Relaxed crystal structures

Fe3Co4Si (Im-3m), relaxed in r2SCAN:
{"group": "Im-3m", "cell": {"a": 5.646}, "sites": [["Co", "8c", 0.25, 0.25, 0.25], ["Fe", "6b", 0, 0.5, 0.5], ["Si", "2a", 0, 0, 0]]}

Fe4CoNi5 (P4/m), relaxed in r2SCAN:
{"group": "P4/m", "cell": {"a": 5.574, "c": 3.547}, "sites": [["Co", "1a", 0, 0, 0], ["Fe", "4j", 0.1971, 0.395, 0], ["Ni", "1d", 0.5, 0.5, 0.5], ["Ni", "4k", 0.2977, 0.0989, 0.5]]}

Fe2CoNi3 (Cmmm), relaxed in r2SCAN:
{"group": "Cmmm", "cell": {"a": 10.609, "b": 3.497, "c": 3.552}, "sites": [["Co", "2a", 0, 0, 0], ["Fe", "4g", 0.3384, 0, 0], ["Ni", "2c", 0.5, 0, 0.5], ["Ni", "4h", 0.1661, 0, 0.5]]}

Fe2Ni3Cu (Cmmm), relaxed in r2SCAN:
{"group": "Cmmm", "cell": {"a": 10.831, "b": 3.579, "c": 3.442}, "sites": [["Cu", "2a", 0, 0, 0], ["Fe", "4g", 0.3331, 0, 0], ["Ni", "2c", 0.5, 0, 0.5], ["Ni", "4h", 0.1668, 0, 0.5]]}

MnFe3Ni4 (I4/mmm), relaxed in r2SCAN:
{"group": "I4/mmm", "cell": {"a": 5.176, "c": 6.849}, "sites": [["Mn", "2a", 0, 0, 0], ["Fe", "2b", 0, 0, 0.5], ["Fe", "4c", 0, 0.5, 0], ["Ni", "8f", 0.25, 0.25, 0.25]]}

Fe3CoNi4 (I4/mmm), relaxed in r2SCAN:
{"group": "I4/mmm", "cell": {"a": 4.982, "c": 7.088}, "sites": [["Co", "2a", 0, 0, 0], ["Fe", "2b", 0, 0, 0.5], ["Fe", "4c", 0, 0.5, 0], ["Ni", "8f", 0.25, 0.25, 0.25]]}
